Relaxed surfaces of CrAl3O6 (R32)

Miller indices refer to the conventional cell with roughly a = 4.8 Å, c = 52.9 Å. A slab's termination, or an adsorbate's site, needn't be the most stable one. Unless it was free, the lattice is the bulk crystal's, which may come from another functional.

A (0001) slab (12 Al, 4 Cr and 24 O atoms), relaxed in r2SCAN+U with the first 20 atoms held:
40
Lattice="4.8007 0 0 -2.4003 4.1575 0 0 0 31.4139" pbc="T T F"
Al 0 2.772 11.45
O 1.468 0 12.282
O -0.734 1.272 12.282
O 1.666 2.886 12.282
Al 2.4 1.386 13.11
Al 0 0 13.61
O 3.136 0.113 14.439
O 0.93 1.385 14.439
O 3.135 2.66 14.439
Al 0 2.772 15.277
Al 2.4 1.386 15.752
O -0.771 1.517 16.595
O 1.472 2.731 16.595
O -0.701 4.067 16.595
Cr 0 0 17.592
Cr 0 2.772 17.947
O 3.321 0 18.942
O 0.74 1.281 18.942
O -1.661 2.876 18.942
Cr 2.4 1.386 19.937
Al 0 0 7.856
O 1.689 0.039 7.977
O 3.922 1.443 7.977
O 1.59 2.675 7.977
Al 0 2.772 8.838
Al 2.4 1.386 9.103
O 0.741 1.478 10.111
O -1.491 2.777 10.111
O 0.75 4.06 10.111
Al 0 0 10.983
Cr 0 0 20.278
O 1.685 0.069 21.298
O 3.899 1.425 21.298
O 1.617 2.664 21.298
Al 0 2.772 22.311
Al 2.4 1.386 22.563
O 0.813 1.48 23.421
O -1.525 2.714 23.421
O 0.712 4.121 23.421
Al 0 0 23.509

A (01-18) slab (36 Al, 12 Cr and 72 O atoms), relaxed in r2SCAN+U:
120
Lattice="4.8007 0 0 0 20.8299 0 0 0 23.6643" pbc="T T F"
O 4.078 3.202 7.143
O 3.141 5.992 7.112
O 3.18 0.608 7.315
O 3.987 8.714 7.265
O 3.168 11.253 7.337
O 4.027 13.797 7.359
O 3.178 16.346 7.374
O 4.038 18.889 7.367
Cr 2.496 4.202 7.544
Cr 4.699 6.963 7.567
Al 4.668 1.505 7.691
Al 2.519 9.587 7.718
Al 4.659 12.125 7.75
Al 2.541 14.679 7.77
Al 4.666 17.227 7.781
Al 2.551 19.773 7.763
O 0.914 5.34 8.114
O 1.452 2.565 8.172
O 1.468 8.125 8.152
O 0.933 10.654 8.233
O 0.944 0.04 8.251
O 1.459 13.212 8.263
O 0.944 15.766 8.28
O 1.468 18.319 8.284
Cr 0.009 3.78 8.871
Cr 2.38 6.487 8.864
Al 2.375 1.178 8.974
Al 0.014 9.177 8.956
Al 2.386 11.77 9.016
Al 0.016 14.326 9.036
Al 0.026 19.443 9.045
Al 2.391 16.883 9.052
O 3.116 4.664 9.308
O 4.007 1.974 9.374
O 4.12 7.335 9.368
O 3.144 9.919 9.443
O 4.062 12.495 9.476
O 3.14 15.058 9.496
O 4.065 17.619 9.508
O 3.157 20.186 9.484
O 1.695 1.098 10.701
O 0.735 3.797 10.704
O 1.628 6.5 10.743
O 0.747 9.075 10.703
O 1.656 11.655 10.734
O 0.748 14.229 10.759
O 1.661 16.799 10.781
O 0.752 19.356 10.773
Cr 2.388 4.694 11.127
Al 0.007 7.284 11.086
Al 2.405 9.84 11.105
Al 0 12.418 11.14
Cr 4.795 1.986 11.159
Al 2.404 14.995 11.164
Al 0.004 17.563 11.177
Al 2.407 20.129 11.158
O 3.304 3.127 11.832
O 3.874 5.856 11.779
O 3.344 8.39 11.78
O 3.867 10.967 11.808
O 3.338 13.542 11.832
O 3.874 0.398 11.886
O 3.867 16.117 11.856
O 3.344 18.694 11.885
Cr 2.388 1.56 12.538
Cr 4.795 4.267 12.505
Al 2.407 6.954 12.507
Al 0.004 9.521 12.488
Al 2.404 12.089 12.5
Al 0 14.665 12.524
Al 2.405 17.244 12.56
Al 0.007 19.799 12.578
O 0.752 7.728 12.891
O 1.661 10.285 12.883
O 0.748 12.854 12.905
O 1.656 15.429 12.931
O 1.628 20.584 12.922
O 0.735 2.457 12.96
O 1.695 5.156 12.963
O 0.747 18.008 12.962
O 3.157 6.898 14.18
O 4.065 9.465 14.157
O 3.14 12.026 14.168
O 4.062 14.588 14.188
O 3.144 17.165 14.221
O 4.007 4.28 14.291
O 4.12 19.749 14.297
O 3.116 1.59 14.357
Al 0.026 7.641 14.62
Al 2.391 10.2 14.613
Al 0.016 12.758 14.628
Al 2.386 15.314 14.649
Al 2.375 5.075 14.69
Al 0.014 17.906 14.708
Cr 0.009 2.474 14.794
Cr 2.379 20.597 14.801
O 0.944 6.214 15.413
O 1.468 8.765 15.381
O 0.944 11.318 15.384
O 1.459 13.872 15.401
O 0.933 16.43 15.431
O 1.452 3.689 15.493
O 1.468 18.959 15.513
O 0.914 0.914 15.551
Al 2.551 7.311 15.901
Al 4.666 9.857 15.884
Al 2.541 12.405 15.894
Al 4.659 14.958 15.914
Al 2.519 17.497 15.947
Al 4.668 4.749 15.974
Cr 2.496 2.052 16.121
Cr 4.699 20.121 16.098
O 3.18 5.646 16.35
O 4.038 8.195 16.297
O 3.178 10.738 16.29
O 4.027 13.287 16.306
O 3.168 15.831 16.327
O 3.987 18.37 16.399
O 4.077 3.052 16.521
O 3.141 0.262 16.553

A (0001) slab (12 Al, 4 Cr and 24 O atoms), relaxed in r2SCAN+U with the first 20 atoms held:
40
Lattice="4.8007 0 0 -2.4003 4.1575 0 0 0 31.4227" pbc="T T F"
Al 0 2.772 11.458
O 0.735 1.274 12.287
O -1.665 2.884 12.287
O 0.93 4.157 12.287
Al 2.4 1.386 13.125
Al 0 0 13.6
O 1.629 0.131 14.443
O 3.872 1.345 14.443
O 1.7 2.681 14.443
Cr 0 2.772 15.44
Cr 2.4 1.386 15.795
O 0.74 1.491 16.79
O -1.479 2.772 16.79
O 0.74 4.053 16.79
Cr 0 0 17.785
Cr 0 2.772 18.14
O 1.472 0.041 19.137
O 4.029 1.254 19.137
O 1.7 2.862 19.137
Al 2.4 1.386 19.98
Al 0 0 7.859
O 3.112 0.039 7.981
O 0.878 1.443 7.981
O 3.211 2.675 7.981
Al 0 2.772 8.843
Al 2.4 1.386 9.107
O -0.741 1.478 10.115
O 1.491 2.777 10.115
O -0.75 4.06 10.115
Al 0 0 10.983
Al 0 0 20.43
O 3.151 0.095 21.308
O 0.907 1.381 21.308
O 3.143 2.681 21.308
Al 0 2.772 22.312
Al 2.4 1.386 22.585
O -0.81 1.483 23.441
O 1.521 2.715 23.441
O -0.711 4.118 23.441
Al 0 0 23.56

A (01-15) slab (36 Al, 12 Cr and 72 O atoms), relaxed in r2SCAN+U with the first 48 atoms held:
120
Lattice="4.8007 0 0 2.4003 18.9468 0 0 0 26.7539" pbc="T T F"
Al 4.801 4.962 11.208
O 5.733 8.713 11.192
Al 4.801 12.464 11.177
O 3.136 13.276 11.375
O 4.029 1.629 11.528
Al 2.4 2.462 11.714
O 1.468 6.199 11.693
Al 2.4 9.946 11.677
O 4.066 10.762 11.875
O 5.54 17.895 11.935
O 0.93 3.685 12.194
Al 4.801 7.431 12.178
Cr 2.4 18.86 12.201
O 3.135 8.248 12.376
O 6.5 15.209 12.353
Cr 4.801 16.17 12.634
O 1.472 1.186 12.658
Al 2.4 4.921 12.68
O 4.067 5.734 12.877
O 5.535 12.687 12.874
Al 2.4 13.508 13.077
O 3.321 17.426 13.127
Al 4.801 2.398 13.178
O 3.135 3.219 13.38
O 1.666 10.172 13.377
Al 4.801 10.985 13.574
O 3.872 14.72 13.597
Cr 4.801 18.683 13.621
O 4.1 0.697 13.901
O 5.535 7.658 13.878
Al 2.4 8.475 14.077
O 3.33 12.221 14.061
Cr 2.4 15.993 14.053
O 5.54 16.958 14.32
O 1.666 5.144 14.38
Al 4.801 13.443 14.54
Al 4.801 5.96 14.578
O 3.869 9.707 14.561
O 6.43 14.276 14.726
O 0.736 2.63 14.879
Al 2.4 10.943 15.047
Al 2.4 3.442 15.077
O 3.332 7.193 15.062
O 5.536 11.756 15.245
O 1.629 0.109 15.398
Al 4.801 8.425 15.546
Al 4.801 0.942 15.584
O 3.869 4.679 15.563
O 5.456 5.706 7.231
O 3.393 7.629 7.641
O 1.586 3.149 7.664
Al 2.214 6.284 7.695
O 0.725 0.449 8.015
Al 4.911 4.041 8.012
Cr 2.288 1.447 8.282
O 3.337 5.112 8.33
O 5.672 9.719 8.419
Al 2.3 8.832 8.511
O 4.075 16.681 8.508
O 3.862 2.686 8.669
Al 4.614 6.584 8.73
Cr 2.489 17.701 8.751
O 1.501 7.212 9.099
O 3.142 14.164 9.066
O 5.705 18.933 9.121
Al 2.402 3.806 9.314
Al 4.647 15.073 9.316
O 0.773 4.678 9.585
O 4.013 11.669 9.554
O 6.241 16.222 9.628
Cr 4.77 1.223 9.675
Al 2.529 12.566 9.793
O 1.722 2.148 10.004
O 3.196 9.11 9.998
Al 4.851 10.121 9.969
O 5.716 13.745 10.122
Cr 4.804 17.521 10.129
O 3.11 18.473 10.409
O 4.002 6.64 10.472
Al 2.361 14.966 10.625
O 1.491 11.253 10.653
Al 2.37 7.494 10.8
O 3.995 15.836 10.894
O 3.143 4.123 10.993
O 1.653 9.261 15.752
O 3.133 16.375 15.836
Al 2.429 5.897 15.956
O 3.311 2.149 16.101
Cr 4.827 17.337 16.129
O 5.6 6.756 16.285
O 4.133 13.726 16.252
Cr 2.39 14.672 16.578
O 6.278 18.635 16.614
O 3.142 11.207 16.69
Al 4.75 3.276 16.797
O 1.602 4.287 16.764
Al 2.288 0.825 16.957
Al 4.828 12.046 16.991
O 5.732 15.919 17.118
O 0.797 1.72 17.208
O 4.031 8.7 17.171
Al 2.398 9.564 17.405
Cr 2.517 17.152 17.496
O 6.282 13.203 17.592
O 3.295 6.192 17.667
O 4.116 18.153 17.758
Al 4.975 6.844 18.023
O 5.74 10.742 18.002
Cr 4.711 14.459 17.954
O 3.146 15.454 18.229
O 3.919 3.678 18.342
Al 2.494 4.575 18.252
Al 2.53 11.891 18.331
O 1.451 8.304 18.425
O 4.009 12.792 18.596
Al 4.669 9.397 18.729
O 3.168 10.293 19.024
O 1.394 5.787 19.116
Al 2.575 7.13 19.066
O 4.127 7.734 19.527

A (1 1 -2 12) slab (60 Al, 20 Cr and 120 O atoms), relaxed in r2SCAN+U with the first 57 atoms held:
200
Lattice="8.315 0 0 2.7717 20.0787 0 0 0 24.714" pbc="T T F"
O 4.157 4.201 10.495
O 2.772 9.308 10.533
O 8.315 19.342 10.543
O 9.701 14.407 10.586
Al 4.158 2.331 11.151
Cr 2.772 7.415 11.187
Al 9.701 12.55 11.25
Al 8.315 17.477 11.199
Al 6.929 2.77 11.391
Cr 5.543 7.726 11.356
Al 2.772 17.908 11.434
Al 4.158 12.968 11.477
O 6.929 0.901 12.045
O 5.503 5.835 12.003
O 8.446 5.76 12.141
O 4.198 11.106 12.139
O 2.772 16.044 12.09
O 1.5 0.806 12.219
O 4.043 0.806 12.219
Al 1.386 4.233 12.188
O 2.681 5.727 12.203
Al 5.543 19.371 12.23
Cr 8.315 9.475 12.308
O 7.02 10.997 12.339
O 9.57 11.031 12.277
Al 6.929 14.431 12.274
O 5.658 15.949 12.264
O 8.201 15.949 12.264
O 2.884 3.146 12.433
O 5.431 3.146 12.432
Al 4.158 4.651 12.415
O 1.491 8.247 12.482
O 4.053 8.247 12.482
Cr 2.772 9.786 12.478
O 2.659 13.352 12.524
O 8.427 13.352 12.523
Al 9.701 14.87 12.513
O 7.043 18.289 12.477
O 9.587 18.289 12.477
Al 8.315 19.803 12.466
O 8.314 3.053 12.604
O 6.929 8.16 12.641
O 5.544 13.259 12.694
O 4.158 18.194 12.651
Al 8.315 1.183 13.26
Cr 6.929 6.267 13.295
Al 4.158 16.329 13.307
Al 5.543 11.402 13.358
Al 2.772 1.622 13.499
Cr 1.386 6.579 13.464
Al 6.929 16.761 13.542
Al 8.315 11.82 13.585
O 1.345 4.688 14.111
O 4.289 4.613 14.249
O 8.356 9.958 14.247
O 6.929 14.896 14.199
O 5.543 19.832 14.153
Cr 5.401 9.848 7.413
O 5.484 8.083 7.72
O 6.985 3.081 7.847
Al 6.796 4.773 7.906
O 2.693 7.972 7.87
O 8.485 8.013 7.907
O 4.311 13.291 7.884
O 2.845 18.184 7.896
O 1.641 3.002 8.041
O 4.128 3.004 8.026
O 9.654 13.2 8.045
Al 4.057 14.964 7.959
Al 10.969 19.872 7.954
O 2.827 5.56 8.111
Al 1.402 6.65 8.107
O 1.524 10.619 8.096
O 7.144 13.255 8.101
O 5.821 18.137 8.077
O 8.305 18.119 8.062
O 4.262 0.586 8.151
Al 2.841 1.656 8.219
Al 4.097 6.919 8.244
Cr 8.372 11.792 8.155
O 8.42 15.699 8.222
O 1.47 0.354 8.318
Al 5.539 1.948 8.327
O 8.384 5.34 8.253
O 5.387 5.574 8.284
O 6.939 10.393 8.275
O 4.097 10.586 8.289
Cr 2.788 12.041 8.289
Al 7.013 16.783 8.264
O 6.792 0.584 8.357
O 5.622 15.533 8.388
O 2.632 15.697 8.397
Al 9.701 17.057 8.379
Al 8.547 3.317 9.035
Al 2.926 4.03 9.011
Cr 7.017 8.488 9.026
Cr 1.463 8.967 9.059
Al 5.759 13.52 9.113
Al 8.44 14.165 9.133
Al 4.414 18.438 9.076
Al 7.11 19.14 9.054
O 1.339 7.015 9.929
O 2.788 1.949 10.028
O 8.384 12.175 10.032
O 4.281 6.923 10.063
O 6.869 6.865 10.111
O 6.954 17.093 10.073
Al 6.894 0.464 10.213
O 8.248 1.918 10.154
O 5.681 1.955 10.169
O 7.025 4.321 10.225
Al 5.494 5.427 10.156
Cr 4.172 10.599 10.22
O 2.883 12.13 10.228
O 5.443 12.13 10.203
O 4.089 17.047 10.199
O 9.841 17.09 10.217
O 1.28 4.309 10.291
Al 8.356 5.783 10.324
O 5.671 9.366 10.343
O 8.251 9.391 10.318
O 4.257 14.496 10.342
Al 2.743 15.593 10.255
O 2.868 19.445 10.293
Al 1.432 0.8 10.397
Cr 6.964 10.874 10.358
O 6.818 14.455 10.4
Al 5.592 15.944 10.44
O 5.429 19.4 10.352
Al 5.508 3.145 14.245
O 6.826 4.594 14.337
Al 2.726 13.353 14.346
Al 9.651 18.301 14.299
O 8.426 19.782 14.346
Cr 4.117 8.337 14.433
O 4.056 14.792 14.446
O 9.814 14.838 14.393
O 10.989 19.738 14.413
O 1.245 2.017 14.492
O 6.997 2.053 14.507
Al 8.309 3.528 14.471
O 2.807 9.822 14.488
O 5.419 9.87 14.473
Al 5.577 13.701 14.527
O 5.405 17.143 14.527
O 2.838 17.193 14.542
Al 4.191 18.635 14.481
O 4.133 2.008 14.641
O 5.631 7.098 14.578
O 8.214 7.069 14.614
Cr 6.958 8.589 14.553
O 4.216 12.234 14.591
O 6.795 12.207 14.571
O 9.685 12.213 14.703
O 8.292 17.156 14.674
O 2.776 6.97 14.768
Al 6.668 0.665 15.623
Cr 2.731 5.045 15.582
Cr 5.483 5.469 15.63
Al 6.748 20.046 15.633
Al 9.546 10.079 15.727
Al 3.92 10.813 15.696
Al 8.142 15.091 15.694
Al 2.524 15.801 15.663
Al 1.396 2.054 16.324
O 8.453 3.436 16.312
O 4.293 18.526 16.338
O 5.468 3.567 16.363
Al 6.939 12.211 16.406
O 5.688 13.582 16.38
O 2.689 13.78 16.426
Al 5.542 17.166 16.369
O 9.618 18.759 16.381
Al 4.069 2.31 16.458
Cr 8.349 7.071 16.531
O 7.024 8.484 16.527
O 4.138 8.837 16.457
Al 9.633 12.473 16.511
Al 8.24 17.46 16.484
O 6.822 18.528 16.544
O 2.778 0.972 16.63
O 5.269 0.966 16.633
O 2.674 3.396 16.574
Cr 2.792 7.361 16.645
O 1.29 8.524 16.593
O 8.222 13.559 16.594
O 2.508 11.118 16.702
O 8.336 11.124 16.697
O 6.95 16.114 16.68
O 9.435 16.11 16.663
Al 2.892 19.326 16.734
O 8.236 0.937 16.815
O 4.052 5.908 16.754
O 1.506 5.96 16.841
Al 5.705 9.416 16.85
Al 4.271 14.347 16.795
O 4.087 16.037 16.844
O 5.493 11.098 16.892
O 6.922 5.78 17.008
Cr 7.056 4.011 17.218
